Relaxed structures: amorphous SiO2/HfO2 with an oxide layer of 50% Ga and 50% Te

Each slab has the added oxide between SiO2 below and HfO2 above. Learned potentials melted, quenched and relaxed it. DFT then relaxed only its middle, for up to 12 steps.

A slab (Ga4Hf24O110Si24Te4), relaxed in r2SCAN:
166
Lattice="10.5 0 0 0 10.5 0 0 0 29" pbc="T T F"
O 0.84 8.941 5.051
O 9.098 7.178 5.293
O 3.725 9.862 5.314
O 5.346 7.885 5.37
O 6.382 10.398 5.505
O 1.665 0.791 5.618
O 8.989 4.465 5.556
O 8.192 1.866 5.711
O 4.191 5.452 5.746
O 2.261 3.598 5.782
O 6.791 5.821 5.771
Si 9.937 8.491 5.83
Si 2.143 9.735 5.755
Si 5.168 9.394 5.938
O 8.937 9.77 5.92
Si 8.383 5.905 6.04
Si 7.77 0.373 6.219
Si 5.375 6.476 6.169
Si 1.586 2.216 6.38
Si 9.028 3.075 6.407
O 0.037 2.566 6.586
Si 2.922 4.879 6.574
O 1.899 6.135 6.813
O 2.336 8.826 7.116
O 10.449 7.977 7.285
Si 1.474 7.513 7.593
O 5.347 9.317 7.566
O 8.534 5.994 7.665
O 7.542 0.557 7.814
O 2.355 1.893 7.766
O 5.153 6.781 7.766
O 8.458 3.424 7.905
O 3.437 4.273 8.005
Si 5.214 8.133 8.681
Si 2.932 2.97 8.82
Si 8.52 4.809 8.776
O 1.302 7.098 9.162
Si 7.517 10.483 9.326
O 6.847 8.699 9.405
O 7.135 4.817 9.58
O 9.785 4.654 9.741
O 4.226 2.65 9.764
O 1.717 3.46 9.762
O 9.014 7.213 9.843
O 4.173 8.162 9.857
O 9.023 10.452 9.871
Si 0.132 7.316 10.274
O 6.623 0.718 10.424
Si 7.728 7.825 10.614
O 0.258 8.816 10.765
Si 6.95 5.072 11.158
O 6.752 6.707 11.223
O 1.793 1.459 11.349
Si 1.707 3.024 11.339
Si 4.494 3.095 11.325
Si 9.594 9.801 11.299
Si 9.92 4.809 11.357
O 0.19 6.249 11.507
Si 3.946 8.551 11.517
O 5.675 4.21 11.603
O 8.254 8.89 11.687
O 5.216 9.541 11.736
O 2.593 9.292 11.8
Si 5.898 0.465 11.905
O 8.375 4.773 11.923
O 3.108 3.648 11.954
O 0.37 3.695 12.002
O 4.932 1.738 12.072
O 4.195 7.202 12.337
O 10.214 0.131 12.473
Ga 1.59 0.133 12.568
O 6.749 0.411 13.248
O 2.345 0.682 14.146
Te 5.112 6.987 14.157
O 3.867 5.592 14.338
O 1.258 8.718 14.484
Si 7.455 0.113 14.688
O 4.258 8.576 14.682
O 8.133 9.144 14.661
O 8.387 1.452 14.869
Te 0.84 6.944 14.851
Te 4.001 2.337 15.058
Hf 2.839 9.731 15.436
O 2.594 3.454 15.587
O 9.882 7.205 15.992
O 6.593 0.078 16.099
O 3.977 0.808 16.131
O 5.277 6.584 16.195
O 2.12 6.679 16.189
O 5.039 3.469 16.331
Hf 3.621 5.175 16.345
Ga 8.831 8.685 16.287
Ga 8.741 1.411 16.607
O 9.572 10.265 16.876
O 2.063 9.636 17.223
O 9.998 2.009 17.837
O 7.681 8.311 17.771
O 7.419 1.884 17.895
Hf 5.975 0.022 18.043
O 2.303 4.774 17.963
O 4.933 8.761 17.982
O 7.232 5.138 18.078
O 1.965 1.808 18.183
O 4.736 5.261 18.169
O 10.178 5.28 18.227
Hf 6.013 6.933 18.193
Hf 0.666 0.083 18.277
O 4.923 1.637 18.37
Hf 5.859 3.477 18.359
Hf 0.753 3.519 18.497
O 10.468 8.57 18.54
Ga 0.436 6.848 18.847
Te 3.426 8.729 19.486
Hf 8.551 1.774 19.646
Hf 8.533 5.191 19.618
Hf 8.661 8.701 19.626
Hf 3.303 1.652 19.658
Hf 3.31 5.191 19.683
O 9.633 0.086 19.76
O 4.442 7.07 19.787
O 7.129 10.386 19.772
O 9.686 3.438 19.898
O 4.409 3.463 19.856
O 4.42 10.302 19.892
O 7.109 3.39 20.049
O 1.823 6.671 20.017
O 7.071 6.983 19.991
O 1.827 0.041 20.053
O 1.885 3.486 20.143
O 9.531 6.896 20.116
O 2.976 1.676 21.725
O 8.224 1.687 21.717
O 2.978 5.182 21.724
O 8.227 5.173 21.716
O 2.974 8.678 21.724
O 8.222 8.675 21.716
O 0.45 1.68 21.911
O 5.698 1.68 21.911
O 0.453 5.181 21.916
O 5.701 5.179 21.909
O 0.448 8.68 21.91
O 5.696 8.68 21.912
Hf 1.57 3.429 22.207
Hf 6.821 3.429 22.202
Hf 1.569 6.931 22.209
Hf 6.816 6.93 22.199
Hf 1.567 10.43 22.207
Hf 6.813 10.43 22.2
Hf 4.235 1.678 23.307
Hf 9.482 1.679 23.3
Hf 4.238 5.178 23.305
Hf 9.482 5.177 23.303
Hf 4.232 8.678 23.308
Hf 9.48 8.678 23.3
O 0.135 3.427 23.731
O 2.946 3.431 23.677
O 5.388 3.428 23.73
O 8.193 3.431 23.678
O 0.132 6.93 23.732
O 2.944 6.931 23.68
O 5.386 6.928 23.728
O 8.192 6.926 23.668
O 0.131 10.429 23.729
O 2.941 10.428 23.679
O 5.384 10.429 23.732
O 8.191 10.431 23.665

A slab (Ga4Hf24O110Si24Te4), relaxed in r2SCAN:
166
Lattice="10.5 0 0 0 10.5 0 0 0 29" pbc="T T F"
O 9.739 0.756 5.17
O 1.187 9.284 5.299
O 9.006 8.667 5.497
O 8.738 3.546 5.597
O 8.251 6.157 5.581
Si 10.173 9.781 5.756
O 3.973 8.956 5.899
O 6.047 0.08 6.015
O 2.245 6.961 5.956
Si 9.345 2.083 6.08
O 5.645 2.652 6.106
O 3.972 4.904 6.106
O 6.487 8.022 6.168
Si 2.411 8.58 6.171
Si 8.047 7.609 6.295
Si 8.325 4.835 6.518
O 3.032 2.526 6.624
Si 5.438 9.182 6.574
O 0.265 2.458 6.746
Si 4.377 3.445 6.738
Si 6.451 1.424 6.818
O 8.058 1.578 6.941
Si 2.793 5.747 6.885
Si 1.647 2.975 7.379
O 1.712 4.614 7.357
O 6.914 4.845 7.365
O 10.213 9.863 7.377
O 9.506 5.06 7.631
O 2.159 9.079 7.707
O 8.411 7.379 7.904
O 3.34 6.514 8.197
O 5.422 9.258 8.217
O 4.755 3.789 8.298
O 0.404 7.352 8.3
Si 0.667 8.96 8.321
O 5.941 1.275 8.351
Si 9.608 6.411 8.529
Si 6.05 4.673 8.746
O 1.731 2.239 8.808
Si 5.294 0.07 9.198
O 5.501 6.015 9.472
O 3.77 0.498 9.623
Si 3.917 6.36 9.713
O 7.006 3.927 9.81
O 0.392 9.265 9.847
Si 2.542 1.518 10.007
O 9.563 6.02 10.092
O 6.347 10.403 10.423
O 3.168 5.173 10.475
O 9.073 0.462 10.651
O 1.327 0.86 10.821
O 3.746 7.601 10.757
O 3.107 2.676 10.958
Si 0.074 10.374 10.951
O 0.84 4.255 11.118
Si 7.567 0.571 11.249
Si 7.345 3.69 11.362
Si 2.437 4.095 11.408
Si 10.061 5.217 11.439
O 7.266 2.108 11.645
O 8.779 4.254 11.796
O 6.189 4.421 12.291
Si 3.629 7.755 12.395
O 0.168 9.715 12.415
O 4.152 9.302 12.597
O 7.529 10.222 12.639
O 10.343 6.19 12.661
O 2.796 4.166 12.977
O 4.728 6.684 13.076
O 2.259 7.498 13.158
O 4.539 1.434 13.425
O 1.661 1.495 13.46
Te 6.185 5.693 13.709
Ga 3.128 2.581 13.789
Si 4.445 10.362 13.779
Ga 0.815 6.699 14.092
Te 0.955 10.365 14.087
O 9.737 0.858 14.203
Te 7.613 0.253 14.437
O 5.792 9.845 14.646
O 10.094 3.802 14.889
O 8.409 9.161 14.851
O 5.477 4.538 14.963
O 3.366 10.156 14.97
O 9.209 6.289 15.197
Ga 10.257 2.113 15.491
O 1.478 5.574 15.534
O 0.482 7.963 15.492
O 3.192 3.37 15.613
Te 8.74 4.637 15.942
O 1.201 1.125 16.031
Si 2.121 4.344 16.421
Hf 8.781 7.974 16.402
O 5.438 1.352 16.526
O 8.798 2.035 16.578
O 7.101 6.932 16.561
Hf 4.532 10.029 16.617
Hf 5.081 3.235 16.71
Hf 1.518 7.218 17.104
O 3.007 8.443 17.079
O 1.281 3.342 17.415
O 9.691 4.901 17.53
O 2.795 5.455 17.468
O 7.86 9.718 17.561
O 6.396 4.445 17.701
O 10.059 7.681 17.945
O 5.412 8.681 17.885
O 0.053 10.309 17.925
O 3.31 0.264 18.003
Hf 1.515 1.188 18.01
Hf 8.71 0.986 18.244
Hf 6.02 6.491 18.186
O 3.931 3.276 18.294
O 7.292 2.036 19.056
O 10.357 2.055 19.089
O 4.187 6.855 19.122
O 1.689 7.719 19.188
Hf 3.459 8.845 19.241
Hf 10.345 4.006 19.277
O 7.288 7.31 19.334
Hf 3.48 4.89 19.37
Hf 6.879 9.207 19.398
Hf 0.102 8.97 19.462
Ga 6.932 3.722 19.621
O 8.574 4.622 19.939
O 1.552 4.847 19.934
O 8.733 10.038 19.942
O 1.709 10.195 19.888
O 5.449 4.885 19.956
O 5.116 9.947 20.003
O 3.429 3.629 21.593
O 6.917 3.626 21.597
O 10.404 3.628 21.591
O 3.438 8.881 21.587
O 6.928 8.878 21.592
O 10.419 8.879 21.589
O 3.424 0.908 21.78
O 6.922 0.908 21.789
O 10.419 0.907 21.782
O 3.426 6.156 21.79
O 6.922 6.157 21.795
O 10.421 6.154 21.789
Hf 1.671 5.048 22.074
Hf 5.174 5.043 22.083
Hf 8.668 5.042 22.08
Hf 1.673 10.297 22.067
Hf 5.175 10.293 22.07
Hf 8.67 10.293 22.073
Hf 3.421 2.379 23.175
Hf 6.919 2.38 23.182
Hf 10.416 2.38 23.174
Hf 3.429 7.634 23.174
Hf 6.927 7.633 23.181
Hf 10.425 7.632 23.175
O 1.663 3.678 23.541
O 1.68 8.932 23.538
O 5.179 8.93 23.55
O 1.669 1.239 23.592
O 5.166 1.233 23.598
O 8.671 1.234 23.6
O 5.168 3.676 23.559
O 8.662 3.677 23.558
O 1.675 6.492 23.598
O 5.174 6.488 23.606
O 8.678 6.486 23.604
O 8.675 8.929 23.552

A slab (Ga4Hf24O110Si24Te4), relaxed in r2SCAN:
166
Lattice="10.5 0 0 0 10.5 0 0 0 29" pbc="T T F"
O 8.508 2.124 5.232
O 8 7.351 5.243
O 0.157 7.94 5.2
O 2.84 7.321 5.282
O 0.565 1.267 5.387
O 5.411 6.386 5.447
O 2.162 9.77 5.396
O 5.884 2.443 5.472
O 3.276 1.653 5.603
O 7.429 4.682 5.6
O 9.048 9.944 5.598
Si 1.643 8.293 5.779
Si 9.2 8.319 5.849
Si 9.534 1 5.865
Si 7.337 3.072 5.906
Si 6.974 6.236 5.919
Si 1.981 0.748 6.012
Si 3.934 6.487 6.141
Si 4.66 1.943 6.421
O 3.195 5.057 6.367
O 4.979 0.571 7.237
O 1.437 8.235 7.376
O 9.583 1.3 7.469
O 7.467 2.858 7.514
O 4.41 3.12 7.511
O 7.012 6.582 7.52
O 9.196 7.953 7.452
O 4.149 7.168 7.583
O 1.915 0.639 7.657
Si 3.121 4.091 7.654
O 1.792 3.168 7.787
O 7.395 0.229 8.084
Si 8.22 1.629 8.272
Si 5.835 0.018 8.49
Si 8.152 7.243 8.48
Si 1.863 1.843 8.749
O 5.466 9.02 8.712
Si 4.285 7.972 8.963
Si 1.464 8.321 8.956
O 3.404 4.839 9.087
O 8.859 5.947 9.209
O 2.952 8.83 9.332
O 10.375 3.574 9.426
O 1.237 6.803 9.471
O 7.651 8.23 9.635
O 5.498 1.02 9.723
O 0.383 9.253 9.746
O 8.446 1.646 9.865
O 2.282 1.275 10.139
Si 9.493 4.699 10.101
O 4.648 7.055 10.185
Si 3.682 4.829 10.724
O 3.482 3.256 11.03
O 8.282 3.993 10.999
Si 1.115 6.386 11.03
Si 7.526 8.609 11.193
Si 5.817 0.849 11.29
Si 8.361 2.417 11.293
O 10.332 5.481 11.309
Si 0.08 9.104 11.35
Si 2.989 1.862 11.54
O 2.472 5.654 11.479
O 6.486 9.872 11.465
O 4.987 5.064 11.657
O 9.009 9.011 11.659
O 6.893 1.906 11.904
Ga 5.242 6.83 11.893
O 0.9 7.784 11.87
O 4.325 1.004 11.996
O 6.941 7.453 12.139
O 0.641 10.346 12.163
O 9.584 1.996 12.302
O 1.818 2.01 12.621
Si 0.389 1.237 12.952
O 4.254 7.844 13.104
Te 2.785 7.751 14.285
Te 6.462 9.281 14.332
O 8.139 10.094 14.316
O 8.604 4.822 14.384
O 0.317 1.06 14.535
Te 10.459 4.969 14.61
O 2.603 9.605 14.58
Te 5.418 2.316 14.705
O 5.564 0.427 14.9
Ga 1.279 10.393 15.614
O 3.895 2.427 15.719
O 10.482 6.479 15.687
O 6.93 2.709 15.84
O 3.78 7.379 15.779
O 7.096 8.433 15.895
O 10.226 3.659 15.968
O 10.488 9.143 16.046
Ga 8.238 4.116 16.098
Ga 8.727 9.601 16.08
O 1.681 0.889 17.152
O 8.007 5.55 17.228
O 8.448 0.477 17.311
Hf 0.269 7.471 17.534
O 5.262 0.87 17.637
O 5.251 6.103 17.622
O 1.89 6.179 17.579
O 1.931 8.701 17.606
O 1.834 3.378 17.713
O 8.776 8.303 17.733
Hf 0.132 2.295 17.814
O 8.69 3.119 17.753
O 5.284 3.35 17.81
O 5.26 8.615 17.773
Hf 3.586 2.184 17.858
Hf 3.587 7.34 17.919
Hf 6.884 7.303 17.915
Hf 6.908 1.999 18.044
O 10.319 5.931 18.927
O 10.466 0.711 19.1
Hf 1.756 4.848 19.13
Hf 8.659 4.769 19.139
Hf 8.755 9.885 19.144
Hf 1.727 10.021 19.123
Hf 5.246 4.799 19.196
Hf 5.215 10.015 19.169
O 3.38 0.705 19.254
O 7.058 0.632 19.483
O 0.021 3.431 19.544
O 3.511 5.938 19.455
O 7.034 5.98 19.504
O 0.074 8.674 19.528
O 3.496 3.417 19.595
O 7.008 3.387 19.628
O 7.025 8.636 19.582
O 3.487 8.676 19.622
O 1.758 4.557 21.27
O 5.255 4.564 21.267
O 8.756 4.558 21.265
O 1.758 9.806 21.269
O 5.256 9.813 21.265
O 8.753 9.809 21.266
O 1.755 2.029 21.462
O 5.255 2.036 21.46
O 8.757 2.032 21.462
O 1.755 7.278 21.463
O 5.255 7.286 21.466
O 8.756 7.281 21.456
Hf 7.006 3.15 21.748
Hf 0.006 8.395 21.748
Hf 7.006 8.4 21.749
Hf 0.007 3.146 21.751
Hf 3.505 3.149 21.751
Hf 3.504 8.398 21.753
Hf 5.255 0.563 22.85
Hf 8.755 5.811 22.849
Hf 1.755 0.559 22.853
Hf 8.754 0.56 22.851
Hf 1.755 5.809 22.855
Hf 5.255 5.812 22.854
O 0.005 4.516 23.222
O 3.506 4.517 23.226
O 7.006 4.518 23.222
O 0.004 9.765 23.22
O 3.507 9.767 23.226
O 7.006 9.768 23.224
O 0.005 1.707 23.28
O 3.505 1.709 23.277
O 7.004 1.71 23.275
O 0.003 6.958 23.277
O 3.503 6.958 23.281
O 7.008 6.96 23.276

A slab (Ga4Hf24O110Si24Te4), relaxed in r2SCAN:
166
Lattice="10.5 0 0 0 10.5 0 0 0 30" pbc="T T F"
O 2.934 7.616 5.408
O 2.021 5.082 5.561
O 2.283 10.496 5.776
O 10.009 3.853 5.927
O 4.697 5.555 5.966
Si 3.159 6.142 6.092
O 1.854 2.555 6.181
O 7.084 4.106 6.182
Si 2.674 8.983 6.29
Si 1.091 3.98 6.36
O 6.705 0.15 6.54
O 4.266 1.364 6.747
O 9.384 10.019 6.736
Si 2.622 1.268 6.76
Si 8.585 3.684 6.773
Si 6.032 5.204 6.856
O 4.204 9.258 6.867
Si 5.177 0.056 7.147
O 8.49 2.088 7.117
O 6.965 6.523 7.109
O 1.292 8.655 7.121
Si 8.154 0.487 7.268
O 9.471 7.399 7.34
Si 10.236 8.835 7.532
O 2.877 6.383 7.679
O 1.141 4.42 7.926
O 8.774 4.814 7.953
Si 8.352 6.4 7.972
O 2.164 1.002 8.319
O 5.543 4.683 8.33
Si 2.068 5.465 8.742
O 5.476 10.496 8.709
O 8.065 0.122 8.846
O 10.206 9.215 9.113
O 8.006 6.854 9.464
O 3.235 4.69 9.621
O 1.095 6.414 9.633
Si 4.842 5.025 9.727
Si 2.292 1.152 9.971
O 4.923 6.595 9.995
Si 9.104 10.099 9.965
Si 4.966 10.357 10.205
O 3.858 1.027 10.365
O 1.725 2.58 10.56
O 4.569 8.886 10.733
O 1.645 10.37 10.738
O 9.491 0.88 10.846
O 5.711 4.317 10.896
Si 8.236 7.418 10.948
O 8.53 8.997 11.001
O 6.21 0.168 11.155
Si 0.687 6.575 11.203
Si 5.194 7.493 11.298
O 9.571 6.619 11.488
O 6.787 7.317 11.699
O 1.375 5.211 11.82
Si 1.439 3.562 11.854
O 1.305 7.93 11.851
O 6.83 2.337 12.125
O 10.355 3.219 12.17
Si 1.567 9.541 12.154
Si 6.421 3.881 12.286
Si 6.101 0.976 12.511
Ga 9.784 1.048 12.604
O 4.408 6.978 12.603
O 7.915 4.464 12.685
O 2.43 3.149 13.045
O 2.946 9.593 12.98
O 0.391 10.215 13.059
O 4.659 1.268 13.201
Si 9.203 3.648 13.281
O 5.33 4.073 13.452
O 6.883 0.089 13.627
O 8.981 2.135 13.853
Ga 3.479 6.76 14.052
Hf 3.982 2.857 14.235
O 9.886 4.645 14.397
Ga 3.442 10.03 14.646
O 3.139 5.234 14.903
Si 6.447 0.493 15.133
O 3.122 8.119 15.226
O 2.817 1.145 15.303
O 6.176 2.092 15.269
O 5.154 10.075 15.627
O 7.784 0.04 15.974
O 1.026 3.24 16.312
O 4.239 3.397 16.322
Te 10.034 4.51 16.325
O 0.879 5.828 16.448
Te 7.785 7.905 16.374
O 10.215 0.746 16.71
Hf 2.649 4.563 16.758
O 9.488 8.472 16.767
Ga 5.932 2.888 16.965
O 1.624 9.634 16.984
Hf 1.727 1.255 17.086
O 8.061 6.186 17.065
Hf 2.269 7.745 17.125
Te 8.445 1.243 17.341
O 6.307 1.2 17.772
O 6.768 8.653 17.798
Hf 5.016 9.989 17.945
O 6.907 4 17.993
O 3.157 5.992 17.959
O 3.539 0.845 18.055
O 3.787 8.383 18.181
Hf 10.458 9.484 18.265
O 2.412 3.166 18.426
O 8.666 0.016 18.728
O 0.929 7.661 18.656
O 9.8 4.452 18.815
O 0.872 0.755 18.923
Hf 7.963 5.324 19.066
Te 4.138 2.662 19.183
O 5.762 6.833 19.555
O 8.685 7.293 19.57
O 5.474 9.907 19.817
Hf 3.799 6.808 19.891
Hf 7.027 8.313 20.035
O 4.387 4.35 20.093
O 10.444 9.303 20.365
Hf 0.428 4.059 20.529
O 1.906 5.737 20.57
Hf 0.379 7.338 20.64
Hf 0.209 0.808 20.81
O 4.066 1.706 20.808
O 1.583 2.379 20.904
O 2.863 8.329 20.892
O 9.489 2.424 20.995
O 7.309 4.97 20.951
O 9.848 5.649 21.217
O 7.48 9.821 21.208
Hf 5.596 0.335 21.724
Hf 5.565 4.37 21.829
O 4.46 6.233 21.832
O 6.402 2.53 21.973
O 7.046 7.464 22.087
O 1.475 0.311 22.377
O 5.002 9.003 22.379
O 9.485 0.286 22.501
O 1.11 4.167 22.503
O 1.329 7.427 22.517
Hf 2.686 2.175 22.639
Hf 8.292 2.032 22.791
O 3.734 3.993 22.792
Hf 2.629 5.788 22.817
Hf 8.325 5.855 22.757
O 9.371 7.645 22.755
Hf 2.917 9.212 22.826
O 8.98 3.951 22.996
O 3.913 0.636 23.064
O 6.985 0.448 23.16
Hf 7.988 9.155 23.162
O 6.416 5.367 23.537
Hf 5.542 7.231 23.616
O 3.547 7.378 23.877
Hf 0.293 0.385 24.09
Hf 0.117 4 24.197
Hf 0.232 7.538 24.216
O 1.505 2.216 24.302
O 9.501 2.035 24.484
O 1.498 5.642 24.525
O 9.521 5.825 24.537
O 1.586 9.263 24.456
O 6.818 8.358 24.567
O 9.559 9.295 24.641

A slab (Ga4Hf24O110Si24Te4), relaxed in r2SCAN:
166
Lattice="10.5 0 0 0 10.5 0 0 0 30" pbc="T T F"
O 0.076 7.246 5.464
O 2.615 6.814 5.64
O 3.907 4.44 6.045
O 7.717 6.801 5.993
O 5.443 2.107 6.131
O 1.752 9.341 6.106
O 6.523 4.466 6.181
Si 1.427 7.761 6.215
O 3.986 0.092 6.29
O 5.176 6.732 6.282
Si 9.23 7.217 6.393
Si 3.738 6.014 6.472
O 6.92 10.473 6.476
Si 5.208 3.607 6.607
O 9.103 8.836 6.579
Si 6.545 5.991 6.749
Si 5.449 0.635 6.81
Si 2.524 10.424 7.037
Si 8.323 10.082 7.247
O 1.488 1.186 7.263
O 9.348 0.839 7.449
O 9.539 5.99 7.437
O 10.342 3.313 7.477
O 1.266 7.563 7.832
Si 0.108 1.765 7.958
O 3.376 6.123 8.057
O 5.057 3.62 8.224
Si 10.142 4.735 8.258
O 5.37 0.556 8.429
O 6.45 5.825 8.4
O 2.964 9.984 8.556
O 7.96 9.428 8.673
Si 2.001 6.512 8.828
O 1.083 5.178 8.868
Si 5.653 4.68 9.287
Si 4.172 0.146 9.435
O 0.517 1.439 9.519
O 9.402 4.806 9.734
O 9.899 8.543 9.823
O 6.812 3.946 10.123
Si 8.537 9.34 10.142
O 2.016 7.322 10.21
O 3.136 1.1 10.302
O 4.524 5.08 10.395
O 4.962 9.749 10.549
Si 1.533 0.758 10.664
Si 0.683 8.14 10.726
O 8.845 0.293 10.803
O 1.284 9.643 11.045
O 7.376 8.666 11.07
Si 9.832 5.364 11.257
O 10.405 6.917 11.549
Si 7.302 4.03 11.659
Si 6.1 9.502 11.679
O 8.048 2.634 11.903
O 0.431 4.437 11.921
O 1.218 1.513 12.038
Si 4.421 4.742 11.993
O 8.354 5.23 11.984
Si 8.197 1.058 12.082
O 6.719 0.398 12.274
O 3.24 3.786 12.49
O 5.91 4.256 12.509
Ga 1.514 3.198 12.588
O 4.153 6.208 12.716
O 5.486 8.69 12.924
O 9.185 0.837 13.336
Si 10.392 1.226 14.336
O 0.724 2.695 14.281
Te 3.417 6.173 14.462
Si 5.396 8.843 14.538
O 0.833 10.457 14.62
O 7.494 3.354 14.742
O 4.447 10.164 14.793
O 4.462 4.805 15.136
O 4.469 7.591 15.091
O 6.93 8.887 15.127
O 6.976 6.314 15.313
Te 8.387 7.551 15.271
Ga 6.282 4.645 15.374
O 0.881 7.509 15.524
O 9.65 1.611 15.758
Ga 0.632 9.269 15.942
Ga 0.35 3.265 16.16
O 1 5.018 16.238
Te 7.717 2.32 16.309
Te 3.858 0.099 16.612
O 9.253 6.417 16.662
Si 0.415 6.455 16.678
O 9.332 9.028 16.651
O 6.176 3.562 16.903
O 2.319 9.407 16.852
O 9.06 3.547 17.029
O 5.258 9.463 17.062
O 1.478 2.527 17.369
O 0.884 7.085 18.159
O 7.266 7.738 18.625
O 4.008 2.391 18.703
O 3.9 4.909 18.684
O 7.384 10.236 18.749
O 7.368 2.422 18.784
Hf 2.279 3.56 18.834
O 3.902 7.702 18.766
Hf 8.943 8.95 18.753
O 0.361 9.893 18.783
O 3.716 10.258 18.808
O 0.353 4.527 18.91
O 7.346 4.978 18.877
Hf 5.627 3.641 19.019
Hf 2.181 8.775 18.997
Hf 5.61 8.871 19.027
Hf 8.967 3.754 19.093
O 9.311 7.383 20.052
O 1.965 2.073 20.207
O 9.379 2.088 20.181
Hf 0.455 6.107 20.211
Hf 3.889 6.237 20.24
Hf 0.397 0.742 20.322
Hf 7.394 1.021 20.273
Hf 3.884 1.097 20.297
Hf 7.4 6.387 20.251
O 5.655 2.17 20.548
O 2.04 7.373 20.46
O 5.639 7.402 20.531
O 2.19 4.838 20.687
O 5.571 4.877 20.712
O 2.131 10.054 20.741
O 9.087 10.085 20.699
O 5.604 10.15 20.673
O 9.109 4.944 20.77
O 0.38 0.765 22.392
O 3.87 0.765 22.392
O 7.376 0.76 22.39
O 0.383 6.012 22.373
O 3.866 6.013 22.374
O 7.376 6.007 22.371
O 0.378 3.483 22.585
O 3.878 3.484 22.585
O 7.378 3.478 22.576
O 0.381 8.737 22.575
O 3.876 8.738 22.575
O 7.378 8.733 22.569
Hf 2.128 4.6 22.864
Hf 5.629 4.595 22.859
Hf 9.128 4.594 22.859
Hf 2.128 9.856 22.872
Hf 5.628 9.851 22.867
Hf 9.129 9.85 22.868
Hf 0.378 2.013 23.979
Hf 3.878 2.014 23.979
Hf 7.378 2.011 23.975
Hf 0.38 7.26 23.96
Hf 3.876 7.262 23.96
Hf 7.378 7.259 23.955
O 5.628 0.715 24.345
O 9.128 0.713 24.347
O 2.127 5.968 24.338
O 5.626 5.966 24.325
O 9.129 5.963 24.327
O 2.127 0.718 24.355
O 2.128 3.163 24.398
O 5.631 3.16 24.398
O 9.124 3.159 24.397
O 2.128 8.41 24.392
O 5.63 8.406 24.387
O 9.127 8.404 24.385
